Relaxed point defects in Hf4ON (P21/c)

Each is one defect in a periodic cell, named by the atoms that it adds and removes. Nearby atoms may have rearranged, and its site needn't be the most stable one. Unless it was free, the lattice is the bulk crystal's, which may come from another functional.

One Hf vacancy (Hf47N12O12), relaxed in r2SCAN:
71
Lattice="0 10.1924 0 9.578 0 5.6299 19.1573 0 0.0002" pbc="T T T"
N 3.184 0.004 0.007
O 12.781 0.003 0.005
O 19.153 0.014 0.006
N 3.188 5.088 0.005
O 6.364 5.118 0.01
N 9.602 5.114 0.008
O 12.78 5.089 0.005
Hf 1.611 3.8 0.931
Hf 4.763 3.836 0.935
Hf 11.158 3.839 0.929
Hf 14.396 3.808 0.933
Hf 17.545 3.843 0.887
Hf 8.004 3.905 0.945
Hf 1.612 8.906 0.938
Hf 4.748 8.927 0.946
Hf 14.398 8.907 0.943
Hf 17.539 8.937 0.926
Hf 8.007 8.952 0.91
Hf 11.196 8.917 0.954
Hf 9.608 1.247 1.841
Hf 6.364 1.277 1.859
Hf 12.831 1.292 1.914
Hf 15.99 1.279 1.859
Hf 19.137 1.306 1.87
Hf 22.297 1.262 1.902
Hf 6.412 6.4 1.893
Hf 9.56 6.372 1.886
Hf 12.811 6.387 1.903
Hf 15.952 6.355 1.891
Hf 19.179 6.386 1.902
Hf 22.321 6.357 1.89
N 7.985 2.532 2.688
O 4.786 2.538 2.807
O 11.18 2.538 2.801
O 17.569 2.599 2.764
O 11.183 7.643 2.827
O 23.938 7.646 2.822
N 7.985 7.662 2.809
N 14.383 7.651 2.825
O 17.561 7.652 2.81
N 20.747 7.651 2.822
N 14.444 2.517 2.862
N 20.668 2.51 2.876
Hf 6.4 3.824 3.725
Hf 9.562 3.796 3.709
Hf 22.304 3.793 3.743
Hf 6.404 8.935 3.74
Hf 9.557 8.906 3.732
Hf 22.325 8.898 3.748
Hf 12.812 3.823 3.754
Hf 15.985 3.812 3.754
Hf 19.135 3.843 3.764
Hf 12.796 8.924 3.761
Hf 15.95 8.896 3.779
Hf 19.169 8.933 3.791
Hf 7.963 1.288 4.644
Hf 11.191 1.263 4.707
Hf 23.98 1.264 4.708
Hf 11.2 6.348 4.711
Hf 23.968 6.35 4.71
Hf 14.356 6.383 4.704
Hf 17.586 6.367 4.704
Hf 20.732 6.382 4.701
Hf 27.121 6.384 4.702
Hf 20.736 1.249 4.758
Hf 14.349 1.261 4.754
N 25.552 0.014 5.629
O 9.578 5.093 5.618
N 25.544 5.095 5.615
O 15.908 10.14 5.602
N 19.195 10.143 5.611
